Relaxed structures: amorphous SiO2/HfO2 with an oxide layer of 75% Cs and 25% Gd

Each slab has the added oxide between SiO2 below and HfO2 above. Learned potentials melted, quenched and relaxed it. DFT then relaxed only its middle, for up to 12 steps.

A slab (Cs6Gd2Hf24O102Si24), relaxed in r2SCAN:
158
Lattice="10.5 0 0 0 10.5 0 0 0 30" pbc="T T F"
O 3.835 1.949 5.265
O 5.42 7.312 5.264
O 4.566 9.791 5.347
O 7.179 9.641 5.425
O 4.214 4.76 5.512
O 2.009 0.063 5.699
O 2.869 7.014 5.803
O 0.617 8.298 5.755
Si 5.799 8.831 5.83
O 9.753 10.49 5.757
Si 3.579 0.453 5.908
O 0.619 5.64 5.891
Si 4.319 6.324 6.007
O 7.817 1.751 6.114
Si 3.627 3.347 6.111
Si 8.202 0.136 6.237
O 2.006 3.444 6.289
Si 0.658 9.84 6.253
O 9.778 3.491 6.399
Si 1.352 7.005 6.351
Si 0.667 4.243 6.721
Si 8.435 2.931 7.099
O 5.976 8.555 7.423
O 3.978 0.544 7.486
O 4.425 3.103 7.507
O 7.401 4.099 7.622
O 4.625 6.351 7.61
O 8.092 10.269 7.832
O 0.725 9.852 7.862
O 1.272 7.04 7.985
Si 4.677 1.736 8.345
O 0.771 4.534 8.32
Si 5.634 7.336 8.436
O 8.822 2.155 8.466
O 6.238 1.427 8.669
Si 7.788 0.97 8.88
O 6.863 6.361 8.886
Si 7.201 4.798 9.09
Si 1.301 5.872 9.157
Si 0.931 9.408 9.367
O 2.478 9.042 9.614
O 3.898 1.742 9.794
O 4.847 7.898 9.755
O 8.603 4.718 9.876
O 2.709 6.341 9.897
O 6.08 4.129 10.037
O 0.017 8.192 9.977
O 0.364 0.167 10.236
Si 3.307 7.815 10.297
O 8.19 0.627 10.427
O 0.454 5.635 10.518
Si 9.483 5.25 11.103
Si 9.567 0.231 11.194
Si 3.757 2.06 11.375
Si 10.024 7.945 11.52
O 4.114 3.622 11.646
Si 5.616 4.333 11.618
O 8.959 6.738 11.604
O 3.235 8.157 11.891
O 9.237 9.317 11.933
O 2.246 1.867 11.98
O 4.808 1.194 12.295
O 9.628 4.253 12.316
O 5.629 5.749 12.255
O 10.135 1.206 12.393
Cs 6.287 8.475 12.406
O 6.555 3.212 12.483
O 0.749 7.749 12.55
Si 1.227 1.141 13.017
Si 2.127 8.488 13.098
O 1.719 10.106 13.177
Si 5.872 1.916 13.343
Cs 1.981 4.917 13.394
Gd 8.742 2.731 13.529
O 7.215 1.068 13.66
O 0.955 1.985 14.373
O 2.614 7.914 14.468
O 5.215 2.42 14.708
Cs 5.036 5.918 15.347
O 8.967 2.389 15.736
Cs 8.462 9.553 15.744
Cs 3.756 10.19 16.038
Hf 0.297 2.296 16.4
Gd 6.788 2.453 16.363
O 7.209 7.188 16.827
O 1.094 4.019 16.9
O 6.094 8.217 16.9
O 0.923 0.523 17.013
Cs 0.968 7.506 17.189
O 6.155 0.649 17.274
O 5.954 4.097 17.375
O 10.38 2.364 18.56
Hf 6.781 7.626 18.748
O 2.474 5.661 18.816
O 2.516 9.603 18.836
O 2.525 2.359 18.925
O 7.523 2.411 18.872
Hf 1.313 4.03 18.909
O 8.029 9.349 18.885
Hf 1.284 0.692 18.994
O 8.001 5.884 18.978
Hf 6.525 0.321 19.142
Hf 6.509 4.455 19.173
O 5.375 6.247 19.331
O 5.417 9.067 19.43
O 10.158 0.42 20.124
O 4.84 0.899 20.077
O 10.173 4.346 20.056
O 10.151 7.633 20.123
Hf 8.981 2.401 20.198
O 4.848 3.956 20.219
Hf 3.661 5.793 20.347
Hf 3.699 9.489 20.385
Hf 3.695 2.403 20.622
Hf 9.135 5.997 20.642
Hf 9.115 9.248 20.638
O 7.74 0.672 20.825
O 2.361 4.108 20.846
O 3.067 7.642 20.833
O 2.391 0.663 20.87
O 7.765 4.083 20.855
O 7.639 7.648 20.851
O 0.472 2.382 22.422
O 5.718 2.398 22.421
O 0.476 5.885 22.424
O 5.721 5.888 22.421
O 0.469 9.391 22.417
O 5.719 9.386 22.414
O 2.996 2.392 22.62
O 8.246 2.392 22.616
O 2.999 5.889 22.617
O 8.251 5.886 22.61
O 2.996 9.391 22.609
O 8.243 9.387 22.62
Hf 1.881 0.64 22.903
Hf 7.134 0.64 22.902
Hf 1.883 4.14 22.908
Hf 7.13 4.14 22.906
Hf 1.883 7.641 22.901
Hf 7.132 7.635 22.902
Hf 4.467 2.392 24.007
Hf 9.717 2.387 24.004
Hf 4.468 5.89 24.006
Hf 9.716 5.886 24.004
Hf 4.467 9.389 23.997
Hf 9.719 9.387 24.002
O 0.51 0.635 24.376
O 3.32 0.638 24.428
O 5.76 0.641 24.369
O 8.57 0.641 24.43
O 0.51 4.135 24.378
O 3.319 4.143 24.438
O 5.761 4.143 24.381
O 8.569 4.14 24.432
O 0.511 7.642 24.37
O 3.32 7.644 24.427
O 5.761 7.64 24.373
O 8.57 7.633 24.43

A slab (Cs6Gd2Hf24O102Si24), relaxed in r2SCAN:
158
Lattice="10.5 0 0 0 10.5 0 0 0 30" pbc="T T F"
O 3.696 0.195 5.159
O 1.957 2.213 5.197
O 0.95 10.071 5.246
O 6.264 9.827 5.36
O 7.103 7.134 5.533
O 8.821 9.131 5.542
Si 2.177 0.62 5.62
O 6.562 4.452 5.627
O 9.173 5.46 5.623
O 1.336 4.87 5.713
O 0.394 7.495 5.874
Si 5.102 0.3 6.016
O 3.919 3.954 5.972
Si 7.304 8.705 5.987
Si 10.387 9.056 6.03
O 5.554 1.892 6.136
Si 2.313 3.588 6.063
Si 7.601 5.665 6.07
Si 0.138 5.901 6.224
Si 5.445 3.518 6.43
O 2.238 0.575 7.228
O 4.855 10.169 7.5
O 2.057 3.175 7.611
O 6.982 8.707 7.601
O 10.259 9.547 7.573
O 7.612 5.646 7.692
O 0.058 5.784 7.838
O 5.776 3.847 8.02
Si 1.889 1.726 8.295
O 4.657 7.613 8.405
Si 5.565 8.991 8.366
O 0.335 1.472 8.692
O 2.261 6.816 8.691
Si 6.919 4.729 8.824
Si 10.296 10.442 8.902
Si 0.896 6.044 9.168
O 2.894 1.474 9.52
Si 3.664 6.868 9.466
O 8.819 0.176 9.619
O 8.019 3.84 9.617
O 1.382 4.621 9.894
O 6.441 5.839 9.949
O 5.712 9.52 9.88
O 0.767 9.78 10.017
O 3.855 5.326 10.069
O 0.069 6.93 10.163
O 3.63 7.765 10.837
Si 2.651 4.572 10.894
Si 3.124 1.496 11.101
Si 8.537 0.639 11.155
Si 8.376 3.744 11.226
O 4.629 0.936 11.443
Si 5.63 10.139 11.353
O 8.268 2.167 11.514
O 3.068 3.091 11.488
Si 6.781 5.985 11.553
Si 0.776 9.983 11.636
O 9.682 4.397 11.833
O 7.168 10.462 11.763
O 2.016 0.604 11.916
O 9.849 0.247 12.028
O 7.065 4.423 12.001
O 7.994 6.916 12.007
O 2.239 5.432 12.21
Gd 10.206 6.569 12.181
O 5.418 6.446 12.334
Si 4.334 7.651 12.292
O 0.798 8.684 12.521
O 5.101 9.089 12.49
O 3.315 7.403 13.52
Si 2.357 6.043 13.757
Cs 5.228 3.41 14.087
Cs 8.262 8.951 14.149
O 0.846 6.35 14.171
Cs 0.312 2.646 14.649
O 3.125 5.067 14.75
Cs 2.199 9.662 15.196
O 9.849 0.117 16.007
Cs 9.423 5.953 16.572
Cs 6.691 0.831 16.652
Gd 2.896 5.018 17.02
O 4.45 3.579 17.221
O 1.121 3.851 17.221
O 0.619 8.521 17.181
O 8.348 8.737 17.192
Si 9.809 9.529 17.172
O 9.875 9.952 18.777
O 2.827 7.108 18.881
O 6.128 9.758 18.936
O 2.714 1.989 19.041
O 6.423 4.499 19.027
O 9.577 4.585 19.01
O 6.218 7.278 19.044
O 2.85 9.663 18.968
O 6.371 2.003 19.074
O 9.697 2.096 19.07
O 2.819 4.451 19.131
Hf 0.978 3.324 19.182
Hf 4.596 3.305 19.236
O 9.732 7.376 19.189
Hf 1.101 8.507 19.257
Hf 7.904 8.508 19.271
Hf 4.511 8.565 19.476
Hf 8.03 3.361 19.582
Hf 2.744 0.667 20.511
Hf 9.809 0.695 20.522
Hf 6.243 0.634 20.556
Hf 2.769 5.862 20.576
Hf 6.285 5.877 20.555
Hf 9.753 5.917 20.573
O 8.047 10.025 20.594
O 0.972 4.775 20.669
O 4.575 4.774 20.735
O 0.994 9.989 20.662
O 4.538 2 20.948
O 4.509 9.991 20.864
O 0.991 2.006 20.983
O 8.02 4.761 20.997
O 1.116 7.28 20.955
O 4.473 7.278 21.018
O 7.949 7.29 20.983
O 8.02 1.994 21.072
O 2.759 0.867 22.663
O 6.263 0.867 22.664
O 9.762 0.867 22.665
O 2.766 6.118 22.664
O 6.268 6.117 22.66
O 9.764 6.116 22.662
O 2.767 3.394 22.864
O 6.269 3.396 22.861
O 9.767 3.395 22.862
O 2.766 8.646 22.858
O 6.265 8.645 22.855
O 9.767 8.644 22.858
Hf 1.016 2.283 23.149
Hf 4.519 2.284 23.148
Hf 8.017 2.282 23.15
Hf 1.016 7.534 23.145
Hf 4.515 7.533 23.143
Hf 8.016 7.533 23.143
Hf 6.269 4.872 24.248
Hf 9.767 4.869 24.25
Hf 2.765 10.12 24.248
Hf 6.264 10.117 24.247
Hf 9.764 10.119 24.248
Hf 2.768 4.869 24.25
O 1.013 0.914 24.622
O 4.513 0.915 24.62
O 8.014 0.915 24.624
O 1.017 6.164 24.618
O 4.519 6.165 24.617
O 8.016 6.168 24.621
O 1.016 3.723 24.677
O 4.52 3.725 24.674
O 8.017 3.726 24.674
O 1.015 8.974 24.67
O 4.516 8.973 24.671
O 8.013 8.974 24.667

A slab (Cs6Gd2Hf24O102Si24), relaxed in r2SCAN:
158
Lattice="10.5 0 0 0 10.5 0 0 0 30" pbc="T T F"
O 8.274 3.358 5.13
O 6.327 1.685 5.211
O 5.627 4.313 5.445
O 10.084 5.055 5.539
O 4.597 10.316 5.571
O 1.891 0.118 5.67
Si 6.782 3.162 5.702
O 0.167 2.249 5.844
Si 9.652 3.538 5.986
O 1.067 7.062 5.992
O 9.02 7.674 6.011
O 9.786 10.264 5.971
Si 5.993 0.391 6.139
O 7.184 9.766 6.073
O 3.271 8.268 6.211
O 3.303 5.57 6.286
Si 10.114 6.482 6.349
Si 3.222 9.884 6.291
Si 0.534 0.724 6.373
Si 8.67 9.215 6.502
Si 4.653 4.762 6.711
Si 2.508 6.942 6.703
O 6.888 3.154 7.33
O 4.352 3.371 7.547
O 9.363 3.619 7.569
O 5.704 0.952 7.663
O 5.41 5.811 7.677
O 3.261 10.345 7.843
O 9.987 6.098 7.941
O 0.81 0.624 8.003
Si 5.638 2.513 8.136
O 8.748 9.251 8.123
O 2.224 7.022 8.296
Si 9.175 4.836 8.608
O 6.569 7.898 8.621
Si 2.168 0.381 8.893
O 7.698 5.417 8.872
Si 6.348 6.304 8.877
Si 7.787 8.726 9.348
O 2.494 1.816 9.615
O 5.764 2.792 9.702
O 9.97 4.229 9.879
Si 2.055 7.045 9.886
O 1.907 9.85 10.078
O 7.122 10.024 10.12
O 0.581 7.624 10.243
O 1.949 5.455 10.347
O 5.607 6.097 10.297
O 8.589 7.811 10.452
O 3.197 7.909 10.594
O 4.505 10.157 10.832
Si 0.656 4.668 10.913
Si 2.461 2.112 11.236
Cs 9.855 0.415 11.295
Si 5.428 2.812 11.283
Si 3.043 9.5 11.288
Si 6.026 10.351 11.311
Si 9.948 7.358 11.36
O 1.225 3.238 11.547
O 3.858 2.854 11.601
O 6.194 1.444 11.804
O 10.24 5.736 11.804
Si 5.569 5.818 11.886
O 2.349 0.717 12.028
O 5.968 4.191 12.002
O 6.432 9.395 12.528
O 4.168 6.226 12.589
O 6.725 6.68 12.66
O 10.039 8.206 12.685
O 3.104 8.881 12.812
Cs 8.507 3.635 13.468
Si 6.555 8.098 13.534
Si 3.632 7.501 13.566
O 5.084 7.974 14.25
O 7.764 8.351 14.506
O 2.572 7.041 14.633
Gd 9.778 7.555 14.897
O 9.391 5.511 15.203
Cs 4.987 5.389 16.227
Cs 2.38 9.829 16.155
Cs 1.485 4.995 16.314
Cs 7.028 10.336 16.55
O 0.05 7.928 16.892
O 7.18 3.377 17.131
Gd 8.324 5.272 17.089
O 7.07 7.07 17.123
O 5.2 1.351 18.685
O 9.335 4.092 18.733
O 1.775 1.334 18.768
O 8.831 1.51 18.812
O 1.92 6.575 18.758
O 5.243 9.053 18.813
O 8.688 9.132 18.815
O 1.849 3.793 18.891
O 5.094 3.834 18.887
O 5.125 6.558 18.869
O 8.899 6.609 18.853
Hf 0.087 7.836 18.939
O 1.922 9.078 18.855
Hf 6.896 2.579 18.956
Hf 7.024 7.709 19.009
Hf 0.081 2.51 19.299
Hf 3.517 2.492 19.31
Hf 3.542 7.742 19.353
Hf 5.327 10.4 20.329
Hf 8.743 10.449 20.319
O 6.998 1.037 20.43
Hf 1.812 5.213 20.371
Hf 5.292 5.185 20.372
Hf 8.919 5.234 20.388
Hf 1.765 10.409 20.361
O 0.138 6.343 20.543
O 7.066 6.26 20.456
O 3.544 1.025 20.635
O 7.119 3.775 20.629
O 0.043 1.053 20.659
O 0.061 9.055 20.701
O 3.524 6.304 20.762
O 7.009 9.042 20.808
O 0.084 3.782 20.881
O 3.533 3.767 20.872
O 3.56 9.04 20.867
O 1.807 4.932 22.475
O 5.308 4.936 22.476
O 8.8 4.937 22.477
O 1.807 10.181 22.47
O 5.308 10.185 22.472
O 8.798 10.185 22.471
O 1.81 2.406 22.666
O 5.312 2.408 22.671
O 8.81 2.409 22.669
O 1.809 7.655 22.668
O 5.31 7.657 22.672
O 8.808 7.658 22.669
Hf 0.06 3.521 22.957
Hf 3.56 3.521 22.957
Hf 7.059 3.526 22.96
Hf 0.06 8.77 22.953
Hf 3.561 8.77 22.954
Hf 7.059 8.775 22.957
Hf 1.81 0.934 24.053
Hf 5.311 0.935 24.057
Hf 8.809 0.936 24.055
Hf 1.81 6.184 24.058
Hf 5.311 6.186 24.061
Hf 8.808 6.187 24.061
O 0.058 4.891 24.428
O 3.56 4.89 24.431
O 7.057 4.892 24.439
O 0.057 10.14 24.423
O 3.559 10.14 24.425
O 7.058 10.142 24.433
O 0.061 2.081 24.482
O 3.559 2.081 24.483
O 7.061 2.083 24.484
O 0.06 7.333 24.483
O 3.559 7.333 24.485
O 7.061 7.334 24.486

A slab (Cs6Gd2Hf24O102Si24), relaxed in r2SCAN:
158
Lattice="10.5 0 0 0 10.5 0 0 0 31" pbc="T T F"
O 10.432 10.447 5.43
O 2.629 0.649 5.531
O 0.204 5.222 5.528
O 2.8 4.302 5.647
O 7.85 9.579 5.553
O 0.784 2.546 5.708
O 8.093 5.905 5.719
O 5.471 4.987 5.759
O 6.049 7.687 5.912
O 9.876 7.841 5.881
O 5.212 10.276 5.927
Si 1.084 0.961 6.011
Si 1.238 4.073 6.109
Si 9.383 9.387 6.123
O 4.524 2.376 6.243
Si 6.55 6.152 6.226
Si 9.622 6.257 6.228
Si 4.257 4.004 6.343
Si 6.425 9.243 6.311
Si 4.026 0.804 6.399
O 1.032 0.646 7.599
O 1.184 4.244 7.721
O 9.28 9.691 7.728
O 6.723 6.075 7.82
O 9.85 6.064 7.847
O 3.598 0.367 7.932
O 4.113 4.438 7.9
O 6.734 9.429 7.913
Si 2.177 0.593 8.721
Si 0.467 5.274 8.741
Si 8.024 10.09 8.677
O 7.815 1.216 8.767
O 5.628 2.714 9.046
Si 4.697 4.006 9.326
O 2.099 2.04 9.408
O 1.579 6.215 9.432
Si 6.679 6.197 9.432
Si 6.944 2.121 9.833
O 10.193 4.356 9.774
O 5.997 7.603 9.842
O 1.758 10.021 9.871
O 5.643 5.102 10.009
O 8.072 5.879 10.229
O 8.258 9.525 10.175
O 7.905 3.288 10.408
O 3.506 3.885 10.423
Si 8.881 4.528 10.691
Si 2.569 2.622 10.817
O 4.415 9.512 10.821
Si 2.071 6.622 10.919
O 3.651 6.979 10.991
Si 4.951 7.988 11.016
O 6.367 1.368 11.124
O 1.236 7.923 11.368
Si 1.286 9.525 11.351
O 3.564 1.553 11.496
Si 8.695 9.523 11.75
O 1.351 2.992 11.793
O 10.288 9.947 11.801
Si 3.93 0.056 11.982
O 1.647 5.511 12.003
O 9.588 4.525 12.159
O 5.705 7.878 12.422
O 8.365 8.075 12.434
O 2.433 9.99 12.447
O 7.885 0.082 12.65
Si 0.691 4.288 12.595
Si 6.559 1.045 12.749
O 5.12 0.218 13.054
Cs 4.856 4.364 13.187
Si 7.044 7.728 13.394
O 6.716 2.231 13.757
O 6.878 6.246 14.029
O 0.815 4.185 14.149
Cs 1.942 7.1 14.623
O 6.968 8.611 14.736
Cs 8.525 4.173 15.239
Cs 1.612 1.769 15.697
O 4.419 8.448 15.843
O 4.846 5.396 15.901
Hf 6.013 7.081 15.891
Cs 9.223 9.31 16.735
Cs 5.391 1.936 16.949
O 7.594 6.642 16.972
O 2.88 3.704 17.476
O 2.463 6.805 17.496
Hf 3.698 8.573 17.635
O 2.158 9.831 17.644
Hf 3.94 5.325 17.662
O 5.132 7.077 17.928
O 8.399 0.99 18.905
O 5.07 9.472 18.98
O 5.403 4.721 19.085
O 0.245 5.051 19.118
Gd 7.001 6.528 19.064
O 0.146 8.444 19.206
O 3.037 1.32 19.3
O 0.492 1.375 19.265
Hf 1.321 6.768 19.315
Gd 1.883 3.216 19.415
O 7.807 8.603 19.386
Hf 1.716 10.26 19.602
O 2.801 8.188 19.693
Hf 6.955 10.456 19.693
O 5.84 1.658 19.79
O 2.916 5.482 19.776
Hf 9.489 1.504 20.593
O 8.561 3.294 20.577
O 8.556 6.516 20.735
Hf 4.464 4.972 20.815
Hf 9.361 8.499 20.765
Hf 4.401 8.619 20.784
Hf 4.269 1.371 20.864
Hf 9.705 4.838 20.868
O 5.496 6.811 21.046
O 3.58 3.228 21.071
O 0.606 6.702 21.226
O 3.123 10.18 21.166
O 8.324 10.347 21.201
O 0.55 3.223 21.3
O 0.357 10.101 21.259
O 5.678 10.158 21.351
O 4.52 8.414 22.826
O 9.831 4.989 22.932
O 4.533 5.182 22.89
O 9.722 8.339 22.927
O 9.779 1.434 22.961
O 1.797 8.467 23.016
O 4.609 1.501 23.073
O 1.874 5.005 23.076
O 1.814 1.349 23.162
Hf 0.974 3.213 23.303
Hf 0.767 6.667 23.322
Hf 5.8 10.162 23.309
O 7.069 4.705 23.366
Hf 0.685 10.163 23.386
Hf 6.01 6.532 23.493
O 7.045 8.557 23.537
O 7.119 1.073 23.961
Hf 3.284 8.44 24.431
Hf 5.921 3.01 24.451
Hf 8.648 4.891 24.549
Hf 3.403 5.141 24.585
Hf 8.706 8.232 24.587
Hf 3.336 1.254 24.683
Hf 8.881 1.554 24.682
O 2.56 3.218 24.754
O 10.144 3.217 24.829
O 9.954 6.643 24.891
O 2.14 6.758 24.92
O 4.632 6.97 24.867
O 4.579 9.977 24.879
O 7.514 6.583 25.01
O 2.029 10.1 24.992
O 9.552 10.128 25.035
O 7.731 3.163 25.391
O 5.092 4.496 25.371
O 4.861 1.944 25.691

A slab (Cs6Gd2Hf24O102Si24), relaxed in r2SCAN:
158
Lattice="10.5 0 0 0 10.5 0 0 0 30" pbc="T T F"
O 8.019 7.15 5.159
O 6.321 9.27 5.265
O 5.318 6.712 5.411
O 8.17 0.663 5.615
O 4.869 4.063 5.552
Si 6.573 7.713 5.737
O 5.598 1.404 5.787
O 0.346 6.641 5.806
O 3.066 2.214 5.965
Si 6.651 0.181 6.051
O 2.818 5.676 6.058
O 0.367 1.914 6.203
Si 4.449 5.534 6.152
Si 9.285 6.987 6.198
Si 4.62 2.615 6.284
O 8.524 3.012 6.384
Si 9.27 1.555 6.48
O 1.88 10.378 6.53
Si 1.857 1.486 6.762
Si 1.638 6.504 6.808
O 9.398 8.479 6.85
O 8.886 5.684 7.08
O 2.342 7.92 7.128
O 6.735 7.722 7.357
Si 8.494 4.187 7.496
O 6.513 10.289 7.649
O 4.791 5.529 7.747
O 9.37 0.597 7.803
Si 1.972 9.331 7.763
O 4.869 2.918 7.886
Si 9.541 9.507 8.106
O 7.057 4.287 8.197
O 2.27 1.735 8.35
O 1.124 5.967 8.275
O 9.59 3.572 8.524
Si 5.484 4.293 8.541
Si 6.81 8.898 8.467
O 0.569 9.319 8.599
O 3.149 9.835 8.755
O 8.342 9.07 9.075
Si 2.809 0.801 9.584
O 2.548 4.256 9.729
Si 1.522 5.502 9.795
O 6.046 8.59 9.823
O 5.049 4.152 10.05
Si 9.616 3.76 10.196
Cs 6.833 1.407 10.323
O 3.801 1.896 10.326
O 0.178 4.964 10.526
Si 3.678 3.507 10.653
O 8.203 4.372 10.681
O 2.049 6.777 10.658
O 1.928 0.297 10.808
O 9.962 2.361 10.92
O 6.274 6.118 10.899
Si 5.858 7.655 11.168
O 4.303 7.979 11.398
Cs 9.708 8.57 11.586
Si 6.98 4.807 11.705
Si 2.845 7.523 11.9
O 6.198 3.573 12.23
O 3.365 3.89 12.17
Si 1.968 0.013 12.449
O 8.444 0.668 12.409
O 6.81 8.084 12.424
O 1.973 8.793 12.412
Si 9.694 1.643 12.469
O 0.487 0.616 12.828
O 7.676 5.598 12.984
O 3.156 6.436 13.047
O 3.111 0.484 13.398
O 9.592 2.88 13.491
Si 3.035 4.85 13.466
Si 7.41 7.1 13.65
Cs 5.733 1.476 13.994
O 1.55 4.64 13.965
Gd 9.896 4.986 14.052
O 8.879 7.41 14.151
O 4.167 4.587 14.627
O 6.191 7.06 14.724
Cs 9.033 10.014 15.407
Hf 5.186 5.793 15.829
O 9.643 4.611 16.009
Cs 1.941 2.748 16.148
Cs 3.066 9.425 16.357
O 6.946 1.43 16.788
Gd 8.46 3.13 16.991
O 6.602 5.152 16.996
O 3.844 6.587 16.978
O 10.083 1.669 17.206
O 5.212 9.836 18.457
Hf 6.686 0.699 18.566
O 1.346 7.351 18.603
O 8.47 9.942 18.627
O 1.43 4.81 18.67
O 8.511 7.146 18.694
O 1.197 10.124 18.652
O 8.654 4.636 18.751
Hf 3.055 6.13 18.809
Hf 10.071 0.756 18.942
Hf 6.889 5.841 18.947
O 4.893 5.126 18.963
Hf 10.254 6.206 19.105
O 8.264 1.967 19.19
O 5.764 2.199 19.456
O 3.114 2.581 19.82
O 3.417 7.703 19.919
O 6.451 7.547 20.009
Hf 1.497 8.894 20.146
O -0.001 2.375 20.165
Hf 8.383 8.678 20.198
Hf 4.926 9.035 20.232
Hf 1.571 3.603 20.299
Hf 4.771 3.588 20.265
Hf 8.698 3.461 20.363
O 10.212 7.625 20.489
O 6.855 4.646 20.651
O 10.225 4.904 20.749
O 6.753 10.086 20.706
O 10.125 10.098 20.744
O 3.085 5.016 20.76
O 3.183 10.037 20.782
O 1.459 3.695 22.379
O 4.954 3.696 22.382
O 8.464 3.698 22.381
O 1.454 8.946 22.374
O 4.964 8.947 22.375
O 8.459 8.948 22.374
O 1.463 0.974 22.562
O 4.957 0.975 22.567
O 8.46 0.974 22.568
O 1.46 6.22 22.572
O 4.959 6.222 22.57
O 8.457 6.223 22.57
Hf 3.209 5.103 22.864
Hf 6.708 5.106 22.861
Hf 10.208 5.104 22.864
Hf 3.209 10.356 22.853
Hf 6.709 10.357 22.856
Hf 10.211 10.355 22.854
Hf 1.461 2.439 23.96
Hf 4.958 2.439 23.962
Hf 8.462 2.439 23.961
Hf 1.459 7.69 23.959
Hf 4.96 7.691 23.958
Hf 8.459 7.694 23.959
O 3.205 3.73 24.338
O 6.709 3.733 24.332
O 10.213 3.732 24.338
O 3.206 8.98 24.321
O 6.711 8.986 24.33
O 10.208 8.984 24.329
O 3.209 1.286 24.387
O 6.709 1.292 24.384
O 10.213 1.29 24.381
O 3.211 6.54 24.39
O 6.707 6.543 24.387
O 10.207 6.542 24.387

A slab (Cs6Gd2Hf24O102Si24), relaxed in r2SCAN:
158
Lattice="10.5 0 0 0 10.5 0 0 0 30" pbc="T T F"
O 1.223 1.496 5.318
O 0.797 4.043 5.311
O 8.543 4.627 5.287
O 10.306 6.548 5.309
O 5.775 4.204 5.548
O 3.434 2.932 5.602
O 0.224 9.252 5.647
Si 10.056 5 5.791
Si 1.808 2.898 5.927
Si 1.114 0.074 6.099
Si 7.151 4.893 6.111
O 6.842 6.506 6.143
O 2.092 7.518 6.139
Si 0.482 7.724 6.191
O 2.669 10.062 6.153
O 4.549 8.046 6.449
Si 4.738 3.371 6.505
Si 3.081 8.616 6.787
Si 5.918 7.465 7.08
O 5.706 2.26 7.275
O 10.038 4.964 7.423
O 0.391 0.531 7.468
O 1.788 3.089 7.565
O 7.397 4.171 7.558
O 6.677 8.809 7.562
O 8.363 1.619 7.653
O 4.088 4.281 7.701
O 0.072 7.45 7.767
Si 7.131 2.637 8.042
Si 9.507 0.617 8.275
Si 2.647 4.184 8.437
O 1.87 5.605 8.427
Si 0.286 5.98 8.447
O 5.611 6.534 8.372
O 2.691 8.867 8.352
O 8.942 9.605 8.38
Si 7.537 9.067 8.908
O 6.937 2.595 9.666
O 9.909 0.903 9.784
O 7.487 7.702 9.773
O 2.665 3.606 9.906
Si 6.234 6.639 9.86
O 6.983 10.196 9.917
O 10.218 5.886 9.957
Si 2.995 9.216 9.955
O 4.536 9.638 10.257
O 6.985 5.336 10.415
O 9.867 3.323 10.452
O 2.178 0.025 10.564
O 2.64 7.794 10.707
O 5.042 6.996 10.852
Si 9.791 1.821 11.067
Si 10.124 4.758 11.128
Si 5.854 10.077 11.101
Si 6.912 2.269 11.263
Si 2.487 3.971 11.457
O 5.779 1.15 11.613
Si 3.652 6.884 11.703
O 8.347 1.66 11.771
O 3.464 5.213 11.771
Cs 10.28 8.575 11.806
O 1.034 4.591 11.904
Si 2.07 0.926 11.989
Si 7.31 5.155 11.999
O 0.458 1.357 12.072
O 2.732 2.486 12.098
O 6.721 3.617 12.199
O 8.948 5.134 12.164
O 6.239 9.051 12.268
O 6.706 6.311 12.934
O 2.534 0.046 13.199
O 3.521 7.45 13.15
Si 6.868 7.989 13.474
O 8.399 8.238 13.708
Cs 4.533 3.428 14.324
Gd 3.878 9.194 14.605
O 5.875 8.156 14.713
O 4.659 0.652 15.4
Cs 1.029 0.955 15.87
Cs 0.526 5.791 15.949
Cs 7.893 0.828 15.979
O 2.725 8.748 16.312
Cs 6.561 5.855 16.39
O 3.056 2.798 16.893
O 9.967 3.051 16.961
Hf 4.495 1.439 17.142
O 5.939 2.707 17.116
O 4.906 10.249 18.433
O 0.738 7.339 18.518
Gd 2.685 8.588 18.456
O 1.04 4.714 18.623
O 8.023 7.351 18.613
O 4.77 7.497 18.576
O 0.701 9.945 18.61
O 7.98 2.12 18.711
O 7.986 4.603 18.722
O 4.611 4.73 18.665
O 8.041 9.854 18.701
Hf 9.736 3.306 18.813
Hf 2.76 3.622 18.754
Hf 6.327 3.307 19.081
Hf 6.377 8.533 19.097
Hf 9.713 8.538 19.115
O 1.498 2.161 19.198
O 4.237 2.21 19.213
Hf 0.917 0.609 20.216
Hf 8.067 0.766 20.195
Hf 8.061 5.936 20.248
Hf 1 6.015 20.182
Hf 4.534 6.064 20.179
O 2.758 7.071 20.215
Hf 4.674 0.616 20.292
O 9.782 1.817 20.328
O 6.326 1.838 20.514
O 6.338 7.138 20.529
O 2.819 10.184 20.537
O 9.746 7.153 20.556
O 2.8 4.568 20.657
O 6.294 4.62 20.701
O 9.787 4.638 20.651
O 6.26 9.804 20.689
O 9.738 9.815 20.726
O 1.025 0.528 22.342
O 4.532 0.524 22.337
O 8.037 0.525 22.337
O 4.541 5.779 22.343
O 8.036 5.778 22.346
O 1.035 5.78 22.351
O 8.035 3.25 22.537
O 1.032 3.254 22.54
O 4.535 3.251 22.528
O 1.03 8.5 22.543
O 4.531 8.499 22.536
O 8.035 8.497 22.538
Hf 2.786 4.37 22.827
Hf 6.285 4.369 22.825
Hf 9.783 4.37 22.832
Hf 2.781 9.617 22.826
Hf 6.284 9.613 22.82
Hf 9.781 9.617 22.826
Hf 1.031 1.781 23.927
Hf 4.533 1.782 23.919
Hf 8.032 1.777 23.923
Hf 1.032 7.033 23.936
Hf 4.534 7.03 23.929
Hf 8.033 7.03 23.933
O 2.781 0.489 24.293
O 6.284 0.485 24.289
O 9.779 0.486 24.3
O 2.786 2.93 24.349
O 6.28 2.927 24.349
O 2.791 5.738 24.301
O 6.284 5.735 24.302
O 9.782 5.737 24.308
O 9.781 2.929 24.357
O 2.782 8.181 24.357
O 6.283 8.179 24.353
O 9.781 8.181 24.361
